Relaxed structures from a DFT study of interstitial H in amorphous In-Ga-Zn oxide (In:Ga:Zn = 4:1:1)

They can include metastable forms and reference structures, such as a clean host or a free molecule. Learned potentials proposed many of the starting structures, and made any amorphous part.

A periodic cell (Ga12HIn48O102Zn12, charge +1), relaxed in r2SCAN:
175
Lattice="13.1748 0 0 0 13.1748 0 0 0 13.1748" pbc="T T T"
In 1.113 4.098 0.118
O 1.932 10.657 0.118
In 8.909 4.799 0.192
O 10.214 3.086 0.436
Ga 1.373 6.946 0.535
Ga 11.366 10.086 0.509
In 4.545 4.713 0.623
O 12.649 8.694 0.605
O 1.932 2.149 0.716
O 9.607 9.858 0.749
In 5.544 12.499 0.764
Zn 9.701 1.18 0.951
O 2.502 5.419 1.002
O 9.958 6.643 1.044
Zn 0.7 11.942 1.07
Ga 6.729 2.273 1.199
O 3.928 8.512 1.29
O 7.478 8.227 1.625
Ga 3.038 10.105 1.557
O 7.403 11.9 1.803
O 12.277 10.921 1.887
In 11.55 2.878 2.001
O 5.506 3.441 1.979
O 4.415 11.221 2.063
O 8.332 1.963 2.232
O 8.149 4.936 2.215
O 1.343 7.629 2.196
O 11.185 0.878 2.25
O 4.836 6.097 2.288
O 5.753 0.823 2.36
O 0.14 3.782 2.417
Ga 0.198 9.139 2.391
In 8.467 10.246 2.491
In 5.576 8.134 2.569
In 1.349 1.964 2.739
O 0.761 13.125 2.702
In 8.814 6.872 2.804
O 1.631 10.348 2.766
In 2.892 6.591 3.107
In 7.932 0.189 3.241
In 6.271 4.855 3.307
In 11.651 12.357 3.312
Zn 8.963 3.585 3.443
O 3.206 2.495 3.452
O 6.491 9.761 3.625
O 9.579 11.915 3.648
Ga 4.598 1.325 3.695
O 9.324 8.734 3.77
O 10.801 3.267 4.016
O 12.594 8.597 3.955
In 5.299 11.426 4
O 6.804 6.899 4.117
O 4.057 7.936 4.344
In 1.664 12.005 4.25
O 3.761 12.872 4.335
O 9.873 6.009 4.401
O 1.839 5.5 4.522
In 12.655 4.242 4.669
O 0.768 2.568 4.764
O 7.637 4.062 4.78
O 6.791 12.631 4.801
O 4.758 4.747 4.958
In 11.083 7.531 4.989
O 12.724 11.537 4.98
In 2.873 3.722 5.074
In 7.61 8.696 5.088
O 5.363 2.015 5.199
O 8.802 1.034 5.401
O 2.159 10.408 5.567
Zn 9.113 12.137 5.572
In 5.232 6.62 5.728
In 0.256 9.511 5.666
O 1.657 0.202 5.923
Zn 8.632 5.539 5.869
O 12.398 5.909 5.879
Zn 6.114 3.702 5.973
O 8.132 10.485 6.07
O 4.803 11.015 6.141
In 10.152 2.411 6.171
In 3.681 9.136 6.168
In 6.802 0.954 6.335
Ga 0.522 1.614 6.35
O 5.918 8.528 6.543
O 11.449 8.936 6.459
O 12.037 0.755 6.638
O 12.048 3.248 6.648
O 8.8 7.683 6.567
In 3.524 12.716 6.606
In 1.463 6.104 6.668
O 1.913 4.045 6.841
O 6.769 5.684 6.987
O 3.59 7 7.029
O 0.872 8.019 7.006
In 12.294 11.961 7.144
O 9.475 4.259 7.211
O 10.242 11.676 7.154
In 9.603 9.585 7.356
In 6.489 10.813 7.409
O 5.005 0.583 7.636
O 6.589 2.767 7.629
In 11.659 4.942 7.831
O 0.268 10.413 7.871
O 7.434 12.748 7.856
In 7.226 7.59 8.034
O 9.818 1.354 8.2
O 0.868 1.705 8.253
O 3.319 9.324 8.328
In 12.405 8.326 8.399
O 2.574 12.154 8.362
Zn 4.774 2.388 8.473
In 7.669 4.353 8.524
O 0.547 5.588 8.634
Zn 9.245 12.525 8.589
In 11.891 1.604 8.716
O 7.694 9.574 8.678
Ga 1.944 10.451 8.739
O 11.082 6.644 8.782
Ga 3.876 7.625 8.806
In 1.352 3.647 8.961
O 10.734 9.427 9.049
O 3.374 3.387 9.129
Ga 6.065 0.031 9.241
O 5.625 11.423 9.328
O 8.078 6.274 9.431
O 12.139 3.515 9.536
O 5.631 7.752 9.535
O 12.457 12.875 9.508
In 1.372 13.155 9.664
Ga 9.105 1.804 9.829
O 3.087 6.468 9.906
O 5.933 4.443 10.071
O 5.181 1.381 10.222
O 0.224 8.283 10.235
O 7.659 0.752 10.309
O 8.461 3.418 10.261
In 9.865 6.508 10.439
O 9.555 11.911 10.438
In 6.202 9.809 10.494
O 1.695 10.969 10.538
In 1.102 6.455 10.611
In 3.822 4.622 10.708
O 10.666 1.486 10.81
In 9.913 9.86 10.823
In 6.44 6.283 10.934
O 1.927 1.322 11.087
O 1.677 4.482 11.187
In 6.512 2.684 11.307
In 11.298 3.347 11.534
O 7.97 9.225 11.458
In 11.413 12.697 11.468
O 4.442 9.576 11.561
Zn 3.819 1.348 11.749
O 10.457 8.01 11.769
In 0.64 9.59 11.834
Zn 3.337 11.161 11.798
O 10.553 5.192 11.868
O 11.769 10.593 11.928
In 8.144 12.764 11.992
O 4.412 3.22 12.241
O 4.76 6.167 12.236
O 8.026 6.328 12.184
O 1.97 7.852 12.25
O 6.637 11.348 12.298
Zn 3.955 7.983 12.49
Ga 0.892 1.315 12.608
O 3.992 12.789 12.564
H 7.123 10.608 12.698
O 13.149 12.943 12.705
O 12.812 2.708 12.754
O 0.029 5.954 12.906
O 6.743 0.96 12.989
O 7.231 3.572 13.035
O 9.904 12.889 12.996
Zn 11.519 6.86 13.093
In 8.676 8.096 13.092

A periodic cell (Ga12HIn48O102Zn12, charge +1), relaxed in HSE06:
175
Lattice="13.1748 0 0 0 13.1748 0 0 0 13.1748" pbc="T T T"
In 1.143 4.097 0.022
O 1.933 10.653 0.11
In 8.907 4.809 0.193
O 10.242 3.114 0.487
Ga 1.362 6.92 0.526
Ga 11.37 10.085 0.514
In 4.526 4.731 0.617
O 12.647 8.694 0.616
O 1.872 2.179 0.752
O 9.615 9.847 0.757
In 5.56 12.5 0.758
Zn 9.735 1.194 0.942
O 2.489 5.396 0.969
O 9.944 6.648 1.033
Zn 0.696 11.938 1.088
Ga 6.725 2.268 1.188
O 3.948 8.532 1.289
Ga 3.05 10.117 1.544
O 7.481 8.232 1.616
O 7.386 11.887 1.836
O 5.526 3.479 1.945
O 12.271 10.915 1.899
In 11.499 2.889 2.085
O 4.422 11.231 2.053
O 8.322 1.942 2.23
O 8.147 4.959 2.212
O 1.372 7.639 2.171
O 5.736 0.841 2.341
O 11.198 0.88 2.273
O 4.822 6.117 2.275
Ga 0.21 9.13 2.387
In 8.464 10.241 2.484
O 0.07 3.735 2.592
In 5.591 8.142 2.559
O 1.633 10.353 2.742
O 0.78 13.129 2.732
In 1.324 1.972 2.777
In 8.825 6.887 2.799
In 2.914 6.648 3.109
In 7.929 0.181 3.234
In 6.266 4.886 3.286
In 11.644 12.347 3.312
Zn 8.9 3.562 3.426
O 3.187 2.477 3.475
O 6.486 9.756 3.624
Ga 4.583 1.304 3.695
O 9.578 11.935 3.657
O 9.3 8.747 3.755
O 12.626 8.573 3.958
In 5.318 11.424 3.98
O 10.715 3.247 4.073
O 6.804 6.906 4.108
In 1.687 11.973 4.239
O 4.087 7.961 4.335
O 3.781 12.843 4.329
O 9.877 6.045 4.401
O 1.916 5.563 4.531
In 12.577 4.131 4.745
O 7.618 4.097 4.771
O 6.793 12.632 4.786
O 0.8 2.554 4.865
O 4.773 4.76 4.937
In 2.878 3.765 5.044
In 11.142 7.491 4.99
O 12.725 11.516 4.966
In 7.608 8.697 5.079
O 5.36 1.996 5.188
O 8.763 1.054 5.431
O 2.159 10.358 5.536
Zn 9.084 12.145 5.58
In 5.232 6.626 5.718
In 0.261 9.495 5.669
O 1.717 0.127 5.913
Zn 6.104 3.689 5.938
Zn 8.608 5.579 5.863
O 12.413 5.848 5.876
O 8.128 10.473 6.069
O 4.818 11.011 6.142
In 10.015 2.483 6.218
In 3.706 9.142 6.157
In 6.774 0.941 6.33
Ga 0.603 1.503 6.369
O 11.439 8.917 6.444
O 5.921 8.531 6.536
In 1.468 6.118 6.637
O 8.773 7.688 6.569
In 3.557 12.681 6.625
O 12.12 0.708 6.682
O 11.926 3.224 6.696
O 2.016 4.11 6.845
O 6.736 5.713 7
O 3.595 7.039 7.007
O 0.819 7.996 7.008
In 12.271 11.915 7.103
O 9.401 4.296 7.227
O 10.232 11.662 7.157
In 9.595 9.57 7.34
In 6.5 10.804 7.409
O 5.009 0.569 7.647
O 6.565 2.78 7.605
O 7.437 12.735 7.825
In 11.671 4.932 7.861
O 0.257 10.414 7.867
In 7.216 7.598 8.034
O 9.833 1.359 8.207
O 0.908 1.727 8.247
O 3.295 9.333 8.31
In 12.386 8.322 8.401
O 2.553 12.166 8.369
Zn 4.787 2.38 8.482
In 7.614 4.375 8.517
O 0.553 5.572 8.616
Zn 9.243 12.525 8.601
In 11.907 1.619 8.675
O 7.691 9.569 8.669
Ga 1.932 10.463 8.74
O 11.094 6.626 8.795
Ga 3.89 7.648 8.784
In 1.4 3.669 8.9
O 10.706 9.392 9.038
Ga 6.1 0.023 9.239
O 3.38 3.346 9.18
O 5.652 11.42 9.325
O 8.067 6.287 9.438
O 12.119 3.504 9.529
O 5.634 7.77 9.535
O 12.473 12.95 9.579
In 1.372 -0.001 9.674
Ga 9.1 1.803 9.828
O 3.106 6.473 9.865
O 5.916 4.482 10.074
O 5.239 1.389 10.226
O 8.371 3.383 10.219
O 0.219 8.283 10.228
O 7.699 0.676 10.266
In 9.855 6.508 10.428
O 9.596 11.896 10.445
In 6.219 9.818 10.498
O 1.691 10.957 10.537
In 1.135 6.482 10.556
In 3.829 4.64 10.701
In 9.937 9.858 10.822
O 10.615 1.508 10.855
In 6.433 6.307 10.935
O 1.949 1.273 11.133
O 1.692 4.53 11.153
In 6.507 2.725 11.305
In 11.303 3.349 11.524
O 7.988 9.248 11.458
In 11.413 12.714 11.483
O 4.466 9.58 11.56
Zn 3.85 1.337 11.734
O 10.495 5.16 11.836
O 10.446 7.997 11.756
In 0.645 9.587 11.83
Zn 3.343 11.159 11.793
O 11.781 10.589 11.937
In 8.158 12.773 11.983
O 4.418 3.24 12.236
O 4.753 6.172 12.227
O 7.991 6.34 12.206
O 1.953 7.837 12.242
O 6.674 11.355 12.304
Zn 3.946 7.996 12.492
Ga 0.883 1.311 12.628
O 4.027 12.78 12.557
O 12.841 2.733 12.685
H 7.165 10.607 12.672
O 13.122 12.958 12.75
O 0.005 5.926 12.949
O 6.755 0.952 12.984
O 7.282 3.539 13.025
O 9.898 12.89 12.998
Zn 11.514 6.867 13.1
In 8.672 8.1 13.085

A periodic cell (Ga12HIn48O102Zn12, charge -1), relaxed in r2SCAN:
175
Lattice="13.1748 0 0 0 13.1748 0 0 0 13.1748" pbc="T T T"
In 1.129 4.14 0.053
O 1.896 10.591 0.134
In 8.902 4.782 0.179
O 10.235 3.063 0.428
Ga 11.042 10.781 0.41
O 12.835 8.551 0.531
In 4.493 4.725 0.628
Ga 1.168 7.061 0.561
O 1.929 2.195 0.745
In 5.527 12.453 0.669
Zn 9.691 1.073 0.792
O 9.652 9.742 0.854
O 2.453 5.455 1.015
O 9.951 6.623 1.017
Zn 0.734 11.943 1.056
Ga 6.617 2.283 1.2
O 3.893 8.487 1.334
O 7.465 8.196 1.611
Ga 3.016 10.092 1.575
O 7.486 11.949 1.699
O 12.245 10.94 1.802
In 11.462 2.834 2.044
O 5.427 3.443 2.026
O 4.423 11.185 2.058
O 11.073 0.826 2.172
O 8.252 1.974 2.211
O 8.135 4.93 2.217
O 4.848 6.103 2.278
O 1.334 7.664 2.263
Ga 0.115 9.175 2.296
O 5.743 0.738 2.432
O 0.029 3.754 2.515
In 8.423 10.238 2.476
In 5.577 8.135 2.567
In 1.308 1.999 2.745
O 1.563 10.4 2.731
O 0.706 13.155 2.7
In 8.816 6.86 2.778
In 2.899 6.612 3.054
In 7.89 0.197 3.205
In 6.263 4.857 3.308
In 11.638 12.352 3.302
Zn 8.883 3.513 3.418
O 3.17 2.454 3.488
O 6.507 9.772 3.603
O 9.569 11.912 3.634
Ga 4.578 1.3 3.714
O 9.304 8.711 3.766
O 12.517 8.659 3.881
In 5.291 11.424 3.993
O 10.713 3.192 4.062
O 6.797 6.893 4.127
In 1.656 12.018 4.232
O 3.743 12.84 4.347
O 9.881 5.979 4.373
O 4.083 7.938 4.351
O 1.908 5.519 4.514
In 12.565 4.173 4.7
O 0.742 2.545 4.8
O 7.626 4.063 4.796
O 6.805 12.6 4.799
In 11.067 7.527 4.931
O 4.774 4.736 4.975
O 12.721 11.547 4.958
In 2.886 3.732 5.074
In 7.607 8.679 5.087
O 5.319 1.988 5.235
O 8.756 1.038 5.422
O 2.167 10.392 5.508
Zn 9.069 12.139 5.546
In 0.253 9.514 5.588
In 5.242 6.614 5.749
O 1.68 0.153 5.943
Zn 8.619 5.562 5.873
O 12.392 5.884 5.854
Zn 6.112 3.677 5.985
O 8.133 10.468 6.036
O 4.823 10.978 6.145
In 10.043 2.449 6.205
In 3.663 9.122 6.171
In 6.766 0.907 6.356
Ga 0.567 1.561 6.357
O 11.466 8.909 6.408
O 8.812 7.638 6.54
O 12.076 0.738 6.64
In 1.465 6.101 6.62
O 5.947 8.531 6.575
In 3.544 12.652 6.62
O 11.956 3.24 6.691
O 1.885 4.048 6.82
O 0.883 8.017 6.913
O 6.753 5.684 7.015
O 3.604 7.013 7.037
O 10.241 11.687 7.106
O 9.426 4.279 7.238
In 12.294 11.944 7.159
In 9.64 9.575 7.306
In 6.52 10.733 7.449
O 6.576 2.737 7.632
O 5.008 0.523 7.666
In 11.649 4.963 7.841
O 0.298 10.395 7.81
O 7.434 12.701 7.854
In 7.264 7.599 8.069
O 9.812 1.341 8.231
O 0.9 1.729 8.246
In 12.446 8.312 8.345
O 3.286 9.318 8.327
O 2.586 12.126 8.383
Zn 4.756 2.318 8.495
In 7.629 4.32 8.559
O 0.534 5.613 8.601
O 7.883 9.556 8.627
Zn 9.242 12.494 8.569
In 11.893 1.637 8.659
O 11.063 6.678 8.768
Ga 3.923 7.651 8.818
Ga 1.914 10.435 8.776
In 1.366 3.676 8.949
O 10.873 9.544 8.963
O 3.401 3.437 9.054
O 5.658 11.349 9.326
Ga 6.107 13.144 9.309
O 8.078 6.235 9.437
O 12.527 12.888 9.415
O 12.134 3.517 9.539
O 5.66 7.779 9.544
In 1.446 0.029 9.666
Ga 9.09 1.702 9.898
O 3.108 6.47 9.878
O 5.945 4.445 10.105
O 5.181 1.353 10.221
O 0.279 8.302 10.168
O 8.416 3.321 10.273
O 7.67 0.62 10.351
In 9.856 6.457 10.443
O 9.632 11.885 10.41
In 1.128 6.479 10.595
O 1.625 10.964 10.552
In 3.833 4.628 10.677
In 9.934 9.794 10.706
O 10.697 1.418 10.836
In 6.201 9.994 10.809
In 6.429 6.316 10.944
O 1.999 1.367 11.081
O 1.663 4.495 11.121
In 11.547 12.635 11.314
In 6.501 2.654 11.351
O 8.022 9.179 11.378
In 11.308 3.303 11.548
O 4.362 9.569 11.622
O 10.463 7.983 11.712
O 10.483 5.109 11.828
Zn 3.229 11.14 11.824
Zn 3.937 1.319 11.888
In 0.568 9.54 11.872
O 11.79 10.536 11.871
In 8.284 12.582 12.072
O 4.315 3.285 12.239
O 4.754 6.184 12.244
O 8.017 6.343 12.191
O 1.947 7.792 12.238
O 6.582 11.53 12.215
Zn 3.898 7.95 12.529
Ga 0.962 1.323 12.598
O 12.864 2.702 12.717
O 3.78 12.748 12.665
O 0.051 12.937 12.654
H 8.577 1.113 12.764
O 13.133 5.915 12.9
O 6.142 1.171 12.976
O 7.198 3.606 13.065
Zn 11.525 7.014 13.138
In 8.678 8.122 13.069
O 10.249 12.413 13.075

A periodic cell (Ga12HIn48O102Zn12, charge -1), relaxed in HSE06:
175
Lattice="13.1748 0 0 0 13.1748 0 0 0 13.1748" pbc="T T T"
O 1.899 10.588 0.129
In 8.905 4.793 0.183
Ga 11.052 10.78 0.413
O 10.26 3.061 0.459
O 12.844 8.557 0.54
In 4.469 4.757 0.622
Ga 1.177 7.034 0.555
In 5.557 12.464 0.671
Zn 9.701 1.076 0.768
O 1.877 2.223 0.768
O 9.644 9.759 0.843
O 2.438 5.442 0.987
O 9.941 6.633 1.008
Zn 0.73 11.94 1.074
Ga 6.594 2.29 1.208
O 3.918 8.52 1.329
O 7.471 8.209 1.607
Ga 3.034 10.116 1.562
O 12.239 10.937 1.817
O 7.445 11.928 1.77
O 5.431 3.498 2.001
In 11.396 2.813 2.122
O 4.434 11.205 2.054
O 11.064 0.806 2.195
O 8.233 1.967 2.218
O 8.136 4.956 2.216
O 1.367 7.677 2.237
O 4.831 6.133 2.268
Ga 0.14 9.17 2.296
O 5.735 0.775 2.426
In 8.42 10.231 2.476
O 13.133 3.69 2.627
In 5.589 8.148 2.559
O 1.571 10.414 2.711
O 0.719 13.158 2.733
In 1.289 2.001 2.768
In 8.825 6.876 2.772
In 2.917 6.661 3.065
In 7.892 0.198 3.209
In 6.256 4.897 3.29
In 11.627 12.334 3.313
Zn 8.826 3.508 3.413
O 3.152 2.439 3.501
O 6.501 9.763 3.608
Ga 4.562 1.283 3.722
O 9.566 11.926 3.653
O 9.289 8.72 3.753
O 12.553 8.635 3.885
In 5.314 11.425 3.973
O 10.64 3.182 4.105
O 6.793 6.903 4.119
In 1.671 11.993 4.231
O 4.102 7.959 4.343
O 3.759 12.814 4.343
O 9.883 6.012 4.371
O 1.953 5.564 4.508
O 7.602 4.099 4.788
In 12.502 4.088 4.755
O 6.797 12.615 4.787
O 0.768 2.546 4.871
In 11.112 7.501 4.926
In 2.891 3.768 5.038
O 4.779 4.756 4.951
O 12.72 11.533 4.957
In 7.605 8.678 5.08
O 5.299 1.979 5.237
O 8.719 1.058 5.45
O 2.158 10.348 5.484
In 0.247 9.504 5.599
Zn 9.043 12.146 5.564
In 5.238 6.623 5.741
O 1.735 0.108 5.933
Zn 8.6 5.593 5.87
O 12.398 5.829 5.85
Zn 6.097 3.676 5.956
O 8.13 10.458 6.029
O 4.833 10.978 6.146
In 3.684 9.133 6.155
In 6.736 0.904 6.349
In 9.927 2.501 6.252
Ga 0.632 1.488 6.366
O 11.448 8.896 6.392
O 8.786 7.638 6.538
In 1.459 6.11 6.587
O 5.945 8.533 6.565
In 3.575 12.633 6.632
O 12.151 0.699 6.671
O 11.86 3.215 6.716
O 1.986 4.107 6.818
O 0.825 7.991 6.92
O 6.72 5.706 7.027
O 3.599 7.047 7.008
O 10.231 11.677 7.124
In 12.271 11.912 7.143
O 9.364 4.306 7.252
In 9.626 9.564 7.293
In 6.526 10.718 7.446
O 6.563 2.754 7.608
O 5.008 0.517 7.679
O 0.285 10.397 7.809
O 7.429 12.681 7.803
In 11.659 4.941 7.865
In 7.255 7.6 8.066
O 9.829 1.347 8.24
O 0.934 1.76 8.237
In 12.426 8.295 8.345
O 3.265 9.324 8.305
O 2.571 12.136 8.382
Zn 4.788 2.319 8.512
In 11.906 1.648 8.618
In 7.581 4.342 8.558
O 0.536 5.587 8.581
O 7.88 9.546 8.6
Zn 9.221 12.493 8.592
O 11.076 6.646 8.781
Ga 3.932 7.667 8.788
Ga 1.905 10.446 8.77
In 1.424 3.702 8.892
O 10.845 9.488 8.949
O 3.42 3.408 9.101
O 5.696 11.345 9.335
Ga 6.147 13.136 9.296
O 8.075 6.245 9.444
O 12.083 3.501 9.528
O 5.657 7.771 9.523
O 12.556 12.95 9.46
In 1.461 0.063 9.655
O 3.114 6.478 9.835
Ga 9.086 1.699 9.898
O 5.931 4.494 10.111
O 5.273 1.366 10.222
O 8.314 3.27 10.24
O 0.249 8.288 10.174
O 7.758 0.485 10.27
In 9.855 6.448 10.437
O 9.706 11.842 10.412
In 1.152 6.499 10.545
O 1.628 10.937 10.549
In 3.836 4.659 10.674
In 9.983 9.774 10.716
In 6.229 10.033 10.845
O 10.643 1.41 10.892
In 6.424 6.351 10.943
O 2.057 1.31 11.114
O 1.67 4.537 11.089
In 11.575 12.645 11.326
In 6.471 2.728 11.375
O 8.049 9.203 11.37
In 11.301 3.284 11.541
O 4.399 9.575 11.624
O 10.458 7.959 11.711
O 10.399 5.045 11.786
Zn 3.23 11.131 11.814
Zn 4.006 1.297 11.898
In 0.581 9.53 11.873
O 11.814 10.53 11.885
In 8.35 12.55 12.022
O 4.319 3.325 12.231
O 4.749 6.2 12.235
O 7.981 6.36 12.215
O 1.937 7.778 12.227
O 6.646 11.536 12.254
Zn 3.894 7.968 12.532
Ga 0.979 1.321 12.598
O 12.912 2.717 12.605
O 3.831 12.715 12.659
O 0.051 12.95 12.684
H 8.485 1.049 12.81
O 6.071 1.216 12.973
O 13.107 5.897 12.954
O 7.246 3.583 13.079
In 8.671 8.13 13.063
O 10.274 12.413 13.069
In 1.141 4.144 13.155
Zn 11.534 7.051 13.173

A periodic cell (Ga12In48O102Zn12), relaxed in r2SCAN:
174
Lattice="13.1748 0 0 0 13.1748 0 0 0 13.1748" pbc="T T T"
In 1.132 4.155 0.104
O 1.918 10.663 0.116
In 8.91 4.784 0.18
O 10.174 2.991 0.423
Ga 10.937 10.952 0.444
O 12.868 8.581 0.534
In 4.535 4.689 0.647
Ga 1.189 7.076 0.57
O 1.92 2.184 0.734
In 5.605 12.412 0.686
O 9.568 9.858 0.795
Zn 9.714 1.081 0.932
O 2.496 5.443 1.031
O 9.964 6.654 1.023
Zn 0.702 11.948 1.071
Ga 6.745 2.245 1.213
O 3.888 8.475 1.337
O 7.479 8.19 1.628
Ga 3.017 10.09 1.555
O 12.187 11.006 1.793
O 7.386 11.881 1.89
In 11.543 2.853 1.963
O 5.52 3.416 2.011
O 4.415 11.186 2.042
O 11.214 0.842 2.207
O 8.359 1.932 2.239
O 8.177 4.912 2.214
O 5.751 0.8 2.307
O 4.872 6.075 2.288
O 1.324 7.633 2.287
Ga 0.116 9.157 2.306
O 0.091 3.762 2.514
In 8.415 10.199 2.513
In 5.576 8.105 2.575
O 1.543 10.39 2.695
O 0.769 13.146 2.717
In 1.354 1.986 2.757
In 8.833 6.856 2.786
In 2.904 6.579 3.06
In 7.939 0.186 3.269
In 6.3 4.839 3.317
Zn 8.975 3.561 3.423
In 11.691 12.376 3.366
O 3.217 2.473 3.468
O 6.486 9.713 3.643
O 9.615 11.932 3.648
Ga 4.621 1.303 3.665
O 9.321 8.706 3.776
O 12.516 8.667 3.892
O 10.787 3.199 4.03
In 5.328 11.404 3.963
O 6.834 6.862 4.138
In 1.72 11.985 4.216
O 3.801 12.841 4.312
O 9.903 5.973 4.377
O 4.096 7.899 4.356
O 1.904 5.497 4.53
In 12.614 4.184 4.689
O 0.813 2.573 4.828
O 7.681 4.042 4.799
O 6.789 12.612 4.806
O 4.807 4.723 4.972
In 11.087 7.517 4.953
O 12.774 11.527 4.98
In 2.914 3.723 5.081
In 7.623 8.658 5.105
O 5.377 1.981 5.188
O 8.776 1.033 5.416
O 2.201 10.351 5.479
In 0.281 9.495 5.603
Zn 9.123 12.128 5.561
In 5.257 6.6 5.753
O 1.752 0.135 5.909
Zn 8.632 5.577 5.879
O 12.413 5.871 5.873
Zn 6.145 3.663 5.968
O 8.162 10.466 6.025
O 4.848 10.975 6.147
In 10.031 2.495 6.162
In 3.701 9.112 6.177
Ga 0.629 1.513 6.327
In 6.784 0.908 6.354
O 11.488 8.904 6.428
O 12.133 0.711 6.58
In 1.505 6.099 6.649
O 8.837 7.63 6.553
O 5.965 8.522 6.585
In 3.592 12.648 6.618
O 11.95 3.23 6.713
O 2.028 4.081 6.883
O 0.891 8.004 6.947
O 6.771 5.689 7.021
O 3.627 7.016 7.049
O 10.264 11.685 7.122
O 9.437 4.292 7.24
In 12.314 11.929 7.163
In 9.662 9.571 7.316
In 6.546 10.731 7.44
O 6.586 2.744 7.633
O 5.028 0.542 7.677
In 11.665 4.973 7.848
O 0.33 10.396 7.827
O 7.452 12.702 7.846
In 7.281 7.602 8.084
O 9.842 1.343 8.203
O 0.932 1.728 8.212
O 3.307 9.319 8.34
In 12.461 8.324 8.376
O 2.61 12.14 8.384
Zn 4.8 2.344 8.515
In 11.922 1.674 8.553
In 7.635 4.341 8.552
O 0.547 5.594 8.629
O 7.903 9.56 8.615
Zn 9.255 12.494 8.572
O 11.084 6.678 8.797
Ga 3.93 7.647 8.834
Ga 1.948 10.446 8.791
In 1.395 3.671 8.961
O 10.889 9.563 8.986
O 3.391 3.305 9.212
O 5.694 11.342 9.336
Ga 6.113 13.138 9.283
O 12.493 12.933 9.393
O 8.093 6.24 9.453
In 1.416 0.026 9.637
O 12.151 3.488 9.559
O 5.67 7.787 9.564
Ga 9.112 1.736 9.843
O 3.115 6.445 9.876
O 5.948 4.446 10.104
O 0.266 8.312 10.219
O 7.706 0.636 10.309
O 5.23 1.337 10.256
O 8.424 3.337 10.259
O 9.606 11.882 10.422
In 9.869 6.466 10.468
In 1.144 6.485 10.624
O 1.624 11.001 10.561
In 3.851 4.621 10.729
In 9.918 9.792 10.72
In 6.187 9.934 10.795
O 10.611 1.426 10.913
In 6.446 6.314 10.953
O 1.905 1.344 11.101
O 1.69 4.499 11.181
In 6.545 2.648 11.341
O 8.012 9.08 11.318
In 11.496 12.686 11.282
In 11.303 3.296 11.54
O 4.335 9.565 11.611
O 10.479 7.996 11.735
Zn 3.815 1.351 11.757
Zn 3.27 11.185 11.831
O 10.485 5.099 11.851
In 0.556 9.586 11.896
O 11.708 10.637 11.935
In 8.174 12.595 11.997
O 4.757 6.149 12.249
O 8.018 6.334 12.219
O 1.958 7.808 12.25
O 4.416 3.199 12.262
O 6.618 11.364 12.294
Zn 3.906 7.939 12.533
Ga 0.881 1.336 12.633
O 3.954 12.81 12.594
O 13.123 12.964 12.69
O 12.808 2.74 12.812
O 13.141 5.929 12.931
O 6.917 0.946 13.003
O 7.196 3.592 13.065
In 8.677 8.136 13.075
O 10.028 12.621 13.087
Zn 11.545 7.047 13.158
